Relaxed structures from a DFT study of Ti on Si's site in SiC (P63mc)

They can include metastable forms and reference structures, such as a clean host or a free molecule. Learned potentials proposed many of the starting structures, and made any amorphous part.

A periodic cell (C92Si91Ti, charge -1, atomic moments summing to 0.7 μB), relaxed in r2SCAN:
184
Lattice="1.5389 7.9964 10.0772 10.7724 7.9964 0 -9.2335 10.6619 0" pbc="T T T"
Si -1.562 2.685 0.005
Si 1.563 2.672 0.004
Si -3.085 5.346 0.003
Si 0.001 5.325 0.004
Si 3.087 5.34 0.005
Si 6.16 5.333 0
Si -4.622 8 -0.001
Si -1.539 7.995 0.004
Si 1.532 7.994 0.004
Si 4.602 7.999 0.004
Si 7.659 8.004 0.001
Si -6.12 10.674 0
Si -3.06 10.658 0.002
Si 0.006 10.66 0.004
Si 3.078 10.659 0.002
Si 6.154 10.662 0.001
Si -4.611 13.328 0
Si -1.541 13.316 0.001
Si 4.624 13.318 0.001
C 1.544 2.668 1.894
C 0.002 5.33 1.894
C 3.08 5.335 1.895
C -4.617 7.999 1.89
C -1.537 7.995 1.894
C 1.538 7.994 1.894
C 4.612 7.996 1.894
C 7.692 7.995 1.892
C -6.15 10.661 1.893
C -3.073 10.66 1.893
C 0.004 10.659 1.894
C 3.078 10.659 1.892
C 6.157 10.663 1.891
C 9.232 10.667 1.895
C -4.614 13.327 1.889
C -1.539 13.324 1.89
C 1.541 13.325 1.887
C 4.62 13.325 1.89
C 7.694 13.332 1.892
C -3.076 15.993 1.888
C 0.002 15.987 1.889
C 3.078 15.99 1.89
C 1.536 18.667 1.973
Si -1.541 4.44 2.523
Si 1.543 4.438 2.523
Si -3.08 7.11 2.521
Si 0.002 7.106 2.528
Si 3.077 7.109 2.531
Si 6.159 7.108 2.52
Si -4.617 9.775 2.524
Si -1.538 9.773 2.523
Si 1.541 9.769 2.528
Si 4.62 9.774 2.521
Si 7.698 9.772 2.522
Si 10.775 9.759 2.52
Si -6.157 12.437 2.52
Si -3.077 12.438 2.521
Si 0.002 12.44 2.518
Si 3.08 12.439 2.519
Si 6.158 12.439 2.522
Si -4.613 15.103 2.519
Si -1.535 15.105 2.518
Si 1.541 15.106 2.517
Si 4.615 15.106 2.519
Si 0.018 17.773 2.517
Si 3.062 17.777 2.515
C 1.54 4.443 4.417
C 0.003 7.109 4.425
C 3.075 7.109 4.426
C -4.615 9.774 4.419
C -1.538 9.774 4.416
C 1.54 9.77 4.424
C 4.619 9.774 4.414
C 7.696 9.772 4.419
C -6.157 12.438 4.418
C -3.077 12.438 4.416
C 0.001 12.441 4.411
C 3.078 12.442 4.412
C 6.156 12.438 4.418
C 9.23 12.441 4.415
C -4.614 15.102 4.411
C -1.539 15.103 4.414
C 1.539 15.106 4.415
C 4.617 15.104 4.415
C 7.691 15.104 4.414
C -3.077 17.767 4.411
C -0.008 17.766 4.423
C 3.086 17.767 4.423
C 1.538 20.451 4.43
Si -0.003 5.327 5.04
Si -1.544 7.994 5.037
Si 4.623 7.994 5.036
Si -3.077 10.661 5.042
Si 0.001 10.666 5.038
Si 3.08 10.666 5.037
Si 6.158 10.661 5.042
Si 9.235 10.664 5.046
Si -4.618 13.325 5.039
Si -1.538 13.329 5.038
Si 1.54 13.331 5.038
Si 4.617 13.329 5.039
Si 7.694 13.328 5.041
Si -6.151 15.988 5.038
Si -3.076 15.992 5.037
Si -0.001 15.995 5.04
Si 3.078 15.996 5.04
Si 6.154 15.994 5.04
Si -1.537 18.655 5.041
Si 1.539 18.661 5.033
Si 4.616 18.657 5.043
Si 3.075 21.325 5.046
Si 1.54 7.996 5.071
C -3.076 10.661 6.931
C -0.001 10.676 6.916
C 3.081 10.675 6.915
C 6.157 10.661 6.932
C -4.611 13.324 6.927
C -1.537 13.332 6.926
C 1.54 13.329 6.928
C 4.617 13.331 6.927
C 7.692 13.328 6.929
C 10.763 13.319 6.917
C -6.141 15.983 6.914
C -3.074 15.992 6.925
C 0.002 15.992 6.93
C 3.077 15.991 6.931
C 6.151 15.993 6.927
C 9.219 15.988 6.915
C -4.598 18.652 6.912
C -1.534 18.655 6.929
C 1.541 18.657 6.93
C 4.619 18.657 6.933
C -0.004 21.322 6.933
C 3.081 21.324 6.935
C 1.542 7.995 6.981
Si -0.036 8.905 7.556
Si 3.12 8.904 7.559
Si 1.541 11.548 7.559
Si -1.539 11.557 7.563
Si 4.62 11.556 7.563
Si 7.695 11.551 7.563
Si -3.076 14.218 7.559
Si 0.002 14.217 7.561
Si 3.077 14.216 7.562
Si 6.154 14.218 7.561
Si 9.235 14.216 7.559
Si -7.69 16.836 7.564
Si -4.614 16.882 7.558
Si -1.537 16.88 7.561
Si 1.539 16.881 7.561
Si 4.613 16.88 7.562
Si 7.687 16.88 7.563
Si -3.067 19.544 7.564
Si 0.003 19.544 7.561
Si 3.079 19.545 7.562
Si 6.158 19.545 7.562
Si 1.536 22.208 7.565
Si 4.624 22.207 7.563
C 3.257 8.971 9.393
C 10.586 16.981 9.393
C 3.085 24.707 9.397
C 1.541 11.545 9.454
C -1.555 11.583 9.456
C 4.632 11.578 9.457
C -3.08 14.223 9.453
C 0.003 14.216 9.457
C 3.078 14.215 9.458
C 6.158 14.224 9.456
C 9.236 14.215 9.453
C -4.616 16.884 9.453
C -1.537 16.877 9.456
C 1.536 16.88 9.458
C 4.603 16.879 9.458
C 7.657 16.881 9.457
C -3.034 19.544 9.457
C 0.011 19.537 9.457
C 3.082 19.541 9.456
C 6.158 19.54 9.456
C -1.536 22.213 9.456
C 1.524 22.187 9.456
C 4.637 22.184 9.454
Ti 1.515 8.057 9.919
Si 3.08 21.321 10.074
Si 1.549 23.969 10.076
Si 4.613 23.967 10.075

A periodic cell (C48Si47Ti), relaxed in HSE06:
96
Lattice="0 0 10.0772 9.2335 5.3309 0 0 10.6619 0" pbc="T T T"
Si 1.55 2.684 0.001
Si 4.617 2.666 0
Si 3.079 5.331 0.004
Si 6.133 5.332 0
Si 1.553 7.976 0
Si 7.683 8.019 0
Si 3.101 10.663 0.001
Si 6.157 10.663 0.004
Si 7.684 13.307 0.001
C 1.54 2.668 1.889
C 4.616 2.665 1.888
C 0 5.332 1.887
C 3.078 5.331 1.89
C 6.151 5.331 1.89
C 1.542 7.993 1.889
C 4.618 7.997 1.887
C 7.694 8.001 1.889
C 3.081 10.661 1.889
C 6.155 10.662 1.89
C 7.691 13.325 1.89
C -0.001 0 1.963
Si 3.077 1.776 2.519
Si 1.538 4.445 2.52
Si 4.612 4.441 2.521
Si 7.686 4.438 2.527
Si 3.08 7.106 2.52
Si 6.155 7.108 2.518
Si 9.232 7.115 2.526
Si 1.544 9.769 2.526
Si 4.618 9.772 2.52
Si 7.693 9.777 2.521
Si 6.151 12.437 2.521
Si 9.232 12.438 2.518
C 0 1.784 4.423
C 3.076 1.776 4.413
C 1.539 4.447 4.412
C 4.613 4.441 4.413
C 7.687 4.438 4.423
C -0.001 7.109 4.412
C 3.082 7.107 4.412
C 6.157 7.108 4.412
C 1.544 9.77 4.423
C 4.62 9.771 4.412
C 7.695 9.778 4.413
C 6.151 12.438 4.413
Si -0.001 0 5.039
Si 1.54 2.671 5.037
Si 4.615 2.665 5.039
Si 0.001 5.333 5.039
Si 3.078 5.332 5.038
Si 6.151 5.33 5.037
Si 1.543 7.993 5.036
Si 4.619 7.996 5.039
Si 7.694 8.003 5.036
Si 3.083 10.66 5.036
Si 6.156 10.662 5.038
Si 7.69 13.324 5.037
C -0.001 0 6.945
C 1.54 2.673 6.921
C 4.615 2.665 6.927
C 0.001 5.333 6.927
C 3.078 5.33 6.925
C 6.148 5.328 6.92
C 1.545 7.991 6.92
C 4.618 7.996 6.927
C 7.694 8.005 6.92
C 3.085 10.659 6.92
C 6.155 10.663 6.925
C 7.688 13.322 6.921
Si 1.559 0.9 7.545
Si 7.675 6.232 7.543
Si 0.001 8.862 7.543
Si 0.001 3.556 7.556
Si 3.08 3.557 7.56
Si 6.155 3.554 7.556
Si 1.542 6.217 7.56
Si 4.614 6.22 7.56
Si 3.08 8.884 7.556
Si 6.155 8.889 7.559
Si 7.694 11.548 7.56
Si 4.62 11.551 7.56
C 1.643 0.948 9.413
C 7.588 6.284 9.411
C 0.003 8.762 9.412
C 0.001 3.557 9.451
C 3.09 3.566 9.455
C 6.157 3.555 9.451
C 1.549 6.204 9.454
C 4.6 6.221 9.454
C 3.081 8.885 9.451
C 6.147 8.902 9.453
C 7.689 11.535 9.454
C 4.633 11.554 9.455
Ti 9.23 5.33 10.023
Si 0 5.332 10.076
Si 4.618 7.996 10.076

A periodic cell (C48Si47Ti, charge -1, net moment 1 μB), relaxed in HSE06:
96
Lattice="0 0 10.0772 9.2335 5.3309 0 0 10.6619 0" pbc="T T T"
Si 3.083 5.329 0.003
Si 6.152 10.663 0.002
C 1.538 2.667 1.89
C 4.615 2.665 1.888
C 0.001 5.333 1.888
C 3.079 5.33 1.892
C 6.153 5.332 1.892
C 1.545 7.993 1.894
C 4.618 7.997 1.888
C 7.694 8 1.891
C 3.079 10.663 1.89
C 6.154 10.662 1.892
C 7.69 13.323 1.895
C 9.23 15.98 1.996
Si -0.001 1.756 2.523
Si 3.072 1.775 2.515
Si 1.537 4.442 2.517
Si 4.617 4.441 2.517
Si 7.703 4.449 2.534
Si 0 7.112 2.518
Si 3.078 7.108 2.519
Si 6.159 7.107 2.516
Si 1.527 9.781 2.53
Si 4.615 9.773 2.517
Si 7.695 9.774 2.517
Si 6.154 12.439 2.518
C 3.075 1.776 4.412
C 1.537 4.45 4.41
C 4.612 4.438 4.411
C 7.68 4.433 4.437
C 0.001 7.111 4.415
C 3.085 7.105 4.412
C 6.158 7.107 4.413
C 9.232 7.118 4.43
C 1.55 9.765 4.435
C 4.621 9.769 4.41
C 7.696 9.781 4.41
C 6.148 12.436 4.412
Si 1.537 2.674 5.035
Si 4.612 2.663 5.039
Si 0 5.337 5.04
Si 3.079 5.331 5.036
Si 6.149 5.326 5.039
Si 1.548 7.994 5.04
Si 4.621 7.995 5.04
Si 7.696 8.006 5.037
Si 3.084 10.657 5.038
Si 6.156 10.662 5.037
Si 7.687 13.323 5.04
Si 0 10.659 5.053
C 1.542 2.683 6.911
C 4.617 2.667 6.928
C 0.001 5.334 6.929
C 3.079 5.331 6.923
C 6.143 5.329 6.916
C 1.55 7.987 6.919
C 4.618 7.997 6.929
C 7.691 8.014 6.913
C 3.092 10.659 6.914
C 6.156 10.664 6.923
C 7.686 13.318 6.919
C 0 0.002 6.968
Si 1.574 0.912 7.557
Si 0.001 3.555 7.557
Si 3.081 3.559 7.562
Si 6.16 3.557 7.56
Si 1.545 6.216 7.564
Si 4.614 6.22 7.563
Si 7.662 6.244 7.558
Si 0.002 8.849 7.561
Si 3.077 8.888 7.558
Si 6.154 8.893 7.562
Si 7.693 11.548 7.564
Si 4.621 11.552 7.562
C 1.687 0.988 9.388
C 7.544 6.327 9.39
C 0.006 8.682 9.401
C 0.001 3.556 9.451
C 3.099 3.578 9.455
C 6.165 3.561 9.454
C 1.556 6.187 9.456
C 4.592 6.226 9.457
C 3.075 8.89 9.452
C 6.135 8.915 9.455
C 7.683 11.521 9.458
C 4.643 11.559 9.455
Ti 9.222 15.957 9.958
Si 1.563 2.677 10.07
Si 4.622 2.671 10.074
Si 0.001 5.325 10.074
Si 6.141 5.352 10.072
Si 1.547 7.961 10.074
Si 4.612 8.002 10.073
Si 7.669 8.016 10.071
Si 3.088 10.684 10.07
Si 7.693 13.294 10.075

A periodic cell (C48Si47Ti, charge -2, net moment 2 μB), relaxed in HSE06:
96
Lattice="0 0 10.0772 9.2335 5.3309 0 0 10.6619 0" pbc="T T T"
Si 3.084 5.325 0.001
Si 6.154 10.67 0.001
C 1.543 2.669 1.886
C 4.62 2.668 1.877
C 0.002 5.333 1.884
C 3.08 5.33 1.889
C 6.152 5.334 1.886
C 1.544 7.993 1.884
C 4.62 7.997 1.884
C 7.695 8.002 1.885
C 3.083 10.663 1.885
C 6.156 10.664 1.889
C 7.696 13.322 1.886
C 0.007 10.664 2.016
Si 0.006 1.758 2.516
Si 3.075 1.776 2.505
Si 1.539 4.44 2.5
Si 4.618 4.447 2.507
Si 7.709 4.45 2.498
Si 3.082 7.104 2.506
Si 6.155 7.103 2.51
Si 1.527 9.787 2.518
Si 4.616 9.774 2.501
Si 7.693 9.778 2.507
Si 6.161 12.439 2.506
Si 9.229 12.441 2.51
C 3.07 1.772 4.405
C 1.533 4.447 4.4
C 4.604 4.436 4.403
C 7.675 4.431 4.425
C 3.081 7.101 4.403
C 6.153 7.103 4.41
C 9.228 7.12 4.424
C 1.548 9.762 4.425
C 4.619 9.766 4.4
C 7.69 9.779 4.404
C 6.143 12.432 4.402
C 9.228 12.439 4.409
Si 1.533 2.672 5.029
Si 4.61 2.662 5.029
Si 3.075 5.327 5.03
Si 6.148 5.32 5.03
Si 9.227 5.327 5.036
Si 1.544 7.991 5.03
Si 4.618 7.992 5.032
Si 7.693 8.002 5.029
Si 3.081 10.653 5.029
Si 6.152 10.661 5.03
Si 9.231 10.665 5.032
Si 7.681 13.326 5.029
C 1.542 2.68 6.906
C 4.613 2.663 6.915
C 0.002 5.336 6.921
C 3.081 5.332 6.918
C 6.144 5.327 6.909
C 9.232 5.33 6.95
C 1.556 7.985 6.905
C 4.622 7.996 6.921
C 7.693 8.016 6.905
C 3.093 10.657 6.906
C 6.159 10.664 6.918
C 7.686 13.32 6.908
Si 0.002 3.555 7.554
Si 3.08 3.556 7.561
Si 6.155 3.554 7.55
Si 1.545 6.218 7.564
Si 4.619 6.22 7.571
Si 7.663 6.243 7.554
Si 0.005 8.845 7.555
Si 3.08 8.885 7.554
Si 6.159 8.891 7.564
Si 1.57 11.567 7.557
Si 4.621 11.55 7.561
Si 7.697 11.553 7.57
C 1.685 0.973 9.386
C 0.005 3.558 9.446
C 6.157 3.555 9.437
C 7.525 6.344 9.376
C 0.023 8.674 9.377
C 3.085 8.886 9.446
C 3.094 3.571 9.451
C 1.562 6.183 9.453
C 4.593 6.224 9.461
C 6.137 8.922 9.453
C 7.686 11.528 9.461
C 4.641 11.556 9.451
Ti 9.182 15.961 9.987
Si 1.556 2.665 10.066
Si 4.623 2.669 10.06
Si 0.004 5.329 10.069
Si 6.168 5.338 10.067
Si 1.556 7.96 10.062
Si 4.616 8.001 10.07
Si 7.673 8.026 10.062
Si 3.087 10.678 10.066
Si 7.705 13.334 10.067

A periodic cell (C48Si47Ti), relaxed in DD-RSH-CAM:
96
Lattice="0 0 10.0772 9.2335 5.3309 0 0 10.6619 0" pbc="T T T"
Si 3.079 5.332 0.001
Si 6.157 10.662 0.001
C 1.538 2.668 1.889
C 4.617 2.666 1.886
C -0.001 5.332 1.887
C 3.078 5.331 1.889
C 6.154 5.329 1.888
C 1.541 7.997 1.888
C 4.617 7.996 1.887
C 7.694 7.998 1.889
C 3.08 10.661 1.889
C 6.155 10.662 1.889
C 7.693 13.326 1.888
C 0 0 1.964
Si 3.077 1.778 2.518
Si 1.538 4.446 2.52
Si 4.612 4.441 2.519
Si 7.687 4.438 2.533
Si -0.001 7.107 2.519
Si 3.078 7.106 2.52
Si 6.153 7.107 2.519
Si 9.232 7.115 2.533
Si 1.544 9.77 2.533
Si 4.618 9.771 2.519
Si 7.692 9.775 2.519
Si 6.153 12.437 2.518
C 3.076 1.777 4.413
C 1.537 4.446 4.412
C 4.613 4.44 4.411
C 7.688 4.439 4.428
C 0 7.11 4.414
C 3.08 7.106 4.413
C 6.156 7.107 4.413
C 9.232 7.116 4.428
C 1.546 9.77 4.429
C 4.619 9.771 4.412
C 7.694 9.777 4.412
C 6.152 12.438 4.411
Si 0.001 0.001 5.043
Si 1.54 2.671 5.036
Si 4.616 2.664 5.037
Si -0.001 5.333 5.037
Si 3.078 5.33 5.035
Si 6.149 5.328 5.037
Si 1.544 7.993 5.037
Si 4.618 7.996 5.037
Si 7.692 8.003 5.037
Si 3.085 10.661 5.037
Si 6.155 10.663 5.036
Si 7.69 13.323 5.037
C 1.541 2.675 6.92
C 4.617 2.666 6.926
C 0 5.33 6.926
C 3.078 5.331 6.923
C 6.147 5.329 6.92
C 1.546 7.99 6.921
C 4.617 7.996 6.927
C 7.692 8.005 6.92
C 3.087 10.66 6.921
C 6.156 10.662 6.923
C 7.689 13.321 6.92
C 0 0 6.952
Si 1.563 0.903 7.546
Si 7.672 6.233 7.546
Si 0.001 8.858 7.545
Si 0.001 3.554 7.556
Si 3.082 3.558 7.558
Si 6.157 3.555 7.555
Si 1.541 6.216 7.558
Si 4.613 6.22 7.558
Si 3.079 8.886 7.556
Si 6.154 8.889 7.559
Si 7.694 11.546 7.559
Si 4.623 11.552 7.558
C 1.638 0.946 9.415
C 7.596 6.279 9.415
C 0.002 8.77 9.415
C 0.002 3.552 9.452
C 3.092 3.568 9.453
C 6.16 3.557 9.452
C 1.547 6.202 9.453
C 4.597 6.225 9.453
C 3.077 8.887 9.452
C 6.145 8.902 9.453
C 7.69 11.532 9.453
C 4.636 11.556 9.453
Ti 9.232 5.33 10.029
Si 1.556 2.685 10.075
Si 4.619 2.667 10.075
Si 0.001 5.328 10.075
Si 6.129 5.336 10.075
Si 1.55 7.972 10.075
Si 4.615 7.998 10.075
Si 7.678 8.018 10.075
Si 3.103 10.667 10.075
Si 7.686 13.303 10.075

A periodic cell (C48Si47Ti, charge -1, net moment 1 μB), relaxed in DD-RSH-CAM:
96
Lattice="0 0 10.0772 9.2335 5.3309 0 0 10.6619 0" pbc="T T T"
Si 3.083 5.33 0
Si 6.152 10.666 0
C 1.539 2.659 1.887
C 4.62 2.668 1.886
C 3.076 5.328 1.89
C 6.153 5.332 1.891
C 1.54 7.992 1.893
C 4.613 7.996 1.886
C 7.693 7.998 1.891
C 3.072 10.665 1.887
C 6.152 10.661 1.89
C 9.231 10.659 1.886
C 7.692 13.324 1.893
C 9.22 15.979 2.022
Si 3.078 1.777 2.517
Si 1.535 4.438 2.514
Si 4.616 4.444 2.517
Si 7.694 4.442 2.545
Si 3.075 7.106 2.519
Si 6.154 7.108 2.517
Si 9.23 7.09 2.53
Si 1.525 9.777 2.535
Si 4.61 9.773 2.514
Si 7.691 9.771 2.517
Si 6.155 12.437 2.518
Si 9.231 12.437 2.518
C -0.001 1.787 4.432
C 3.076 1.775 4.414
C 1.537 4.447 4.407
C 4.612 4.44 4.411
C 7.678 4.433 4.441
C 3.083 7.104 4.412
C 6.158 7.106 4.415
C 1.549 9.765 4.436
C 4.619 9.77 4.407
C 7.694 9.78 4.411
C 6.151 12.437 4.412
C 9.232 12.442 4.416
Si 1.537 2.673 5.037
Si 4.615 2.665 5.037
Si 0.001 5.335 5.037
Si 3.078 5.33 5.034
Si 6.15 5.326 5.043
Si 1.546 7.993 5.041
Si 4.62 7.995 5.037
Si 7.697 8.004 5.038
Si 3.084 10.656 5.038
Si 6.155 10.662 5.034
Si 7.687 13.325 5.044
Si 9.23 5.328 5.056
C 1.544 2.683 6.911
C 4.616 2.665 6.926
C 0 5.335 6.926
C 3.079 5.332 6.921
C 6.142 5.329 6.918
C 1.55 7.987 6.918
C 4.62 7.996 6.926
C 7.692 8.014 6.914
C 3.095 10.658 6.912
C 6.156 10.663 6.92
C 7.687 13.317 6.921
C 0.002 0.002 6.966
Si 1.576 0.911 7.552
Si 0.002 3.556 7.554
Si 3.082 3.559 7.561
Si 6.159 3.557 7.556
Si 1.544 6.216 7.563
Si 4.614 6.22 7.563
Si 7.665 6.242 7.559
Si 0.004 8.851 7.565
Si 3.08 8.886 7.556
Si 6.156 8.891 7.562
Si 7.693 11.547 7.564
Si 4.623 11.552 7.562
C 1.69 0.982 9.378
C 0.004 3.553 9.449
C 7.542 6.333 9.394
C 0.016 8.691 9.403
C 3.077 8.89 9.45
C 3.102 3.578 9.455
C 6.169 3.563 9.451
C 1.558 6.185 9.456
C 4.591 6.227 9.457
C 6.134 8.919 9.454
C 7.685 11.521 9.457
C 4.645 11.561 9.456
Ti 9.218 15.979 9.998
Si 1.566 2.673 10.064
Si 4.626 2.672 10.071
Si 0.002 5.325 10.071
Si 6.142 5.355 10.067
Si 1.546 7.96 10.07
Si 4.612 8.003 10.07
Si 7.666 8.021 10.068
Si 3.091 10.685 10.063
Si 7.702 13.299 10.069

A periodic cell (C48Si47Ti, charge -2, net moment 2 μB), relaxed in DD-RSH-CAM:
96
Lattice="0 0 10.0772 9.2335 5.3309 0 0 10.6619 0" pbc="T T T"
C 1.544 2.669 1.883
C 4.619 2.666 1.88
C 0.004 5.332 1.881
C 3.08 5.33 1.885
C 6.151 5.334 1.885
C 1.546 7.996 1.884
C 4.62 7.999 1.881
C 7.697 8.002 1.884
C 3.083 10.663 1.883
C 6.157 10.663 1.885
C 7.696 13.321 1.886
C 0.005 10.664 2.028
Si 0.008 1.759 2.521
Si 3.072 1.775 2.508
Si 1.54 4.44 2.502
Si 4.615 4.447 2.508
Si 7.707 4.449 2.499
Si 3.083 7.104 2.506
Si 6.155 7.105 2.508
Si 1.527 9.788 2.523
Si 4.616 9.774 2.501
Si 7.693 9.778 2.507
Si 6.16 12.435 2.507
Si 9.23 12.441 2.508
C 3.069 1.772 4.407
C 1.534 4.447 4.402
C 4.608 4.434 4.404
C 7.672 4.43 4.422
C 3.083 7.102 4.403
C 6.157 7.105 4.408
C 9.226 7.122 4.428
C 1.548 9.76 4.43
C 4.618 9.767 4.402
C 7.692 9.78 4.403
C 6.144 12.435 4.404
C 9.231 12.441 4.408
Si 1.533 2.672 5.03
Si 4.609 2.661 5.031
Si 3.077 5.328 5.027
Si 6.149 5.322 5.031
Si 9.225 5.326 5.035
Si 1.547 7.99 5.034
Si 4.621 7.992 5.031
Si 7.693 8.006 5.034
Si 3.081 10.653 5.031
Si 6.153 10.662 5.027
Si 9.232 10.667 5.031
Si 7.684 13.326 5.03
C 1.542 2.681 6.907
C 4.618 2.666 6.919
C 0.001 5.334 6.921
C 3.08 5.329 6.915
C 6.143 5.328 6.909
C 1.551 7.985 6.91
C 4.62 7.995 6.921
C 7.691 8.012 6.91
C 3.093 10.656 6.908
C 6.155 10.664 6.915
C 7.687 13.317 6.909
C 0.003 0.001 6.951
Si 1.573 0.908 7.556
Si 0 3.554 7.554
Si 3.081 3.555 7.559
Si 6.16 3.556 7.551
Si 1.545 6.215 7.56
Si 4.616 6.218 7.566
Si 7.665 6.239 7.554
Si 0.003 8.848 7.554
Si 3.078 8.884 7.554
Si 6.156 8.891 7.561
Si 7.694 11.549 7.566
Si 4.62 11.552 7.559
C 0.003 3.557 9.446
C 6.157 3.555 9.438
C 1.558 6.185 9.45
C 7.526 6.341 9.376
C 0.022 8.678 9.377
C 3.082 8.886 9.446
C 1.689 11.636 9.383
C 4.644 11.556 9.45
C 3.096 3.574 9.45
C 4.593 6.221 9.457
C 6.136 8.919 9.45
C 7.685 11.53 9.457
Ti 9.193 5.308 10.002
Si 1.557 2.666 10.064
Si 4.621 2.668 10.064
Si 0.001 5.328 10.067
Si 3.081 5.329 10.074
Si 6.165 5.338 10.065
Si 1.551 7.961 10.062
Si 4.614 7.999 10.068
Si 7.671 8.022 10.061
Si 3.09 10.678 10.064
Si 6.155 10.666 10.074
Si 7.706 13.332 10.066
